Relaxed structures from a DFT study of gaseous RuHF; name: fluorohydridoruthenium

They can include metastable forms and fragments. An ion may have rearranged or come apart. Learned potentials proposed many of the starting structures.

The neutral form of RuHF (1 F, 1 H and 1 Ru atoms, quintet), relaxed in ωB97X-D3(BJ):
3
pbc="F F F"
Ru -0.18 0.081 -0.137
H -0.946 -1.397 -0.354
F 1.126 1.317 0.491

The cation of RuHF (1 F, 1 H and 1 Ru atoms, charge +1, quartet), relaxed in ωB97X-D3(BJ):
3
pbc="F F F"
Ru -0.56 0.411 -0.328
H -0.457 -1.115 -0.103
F 1.017 0.704 0.431

The anion of RuHF (1 F, 1 H and 1 Ru atoms, charge -1, quartet), relaxed in ωB97X-D3(BJ):
3
pbc="F F F"
Ru -0.06 -0.07 -0.026
H -1.13 -1.324 -0.494
F 1.19 1.395 0.52
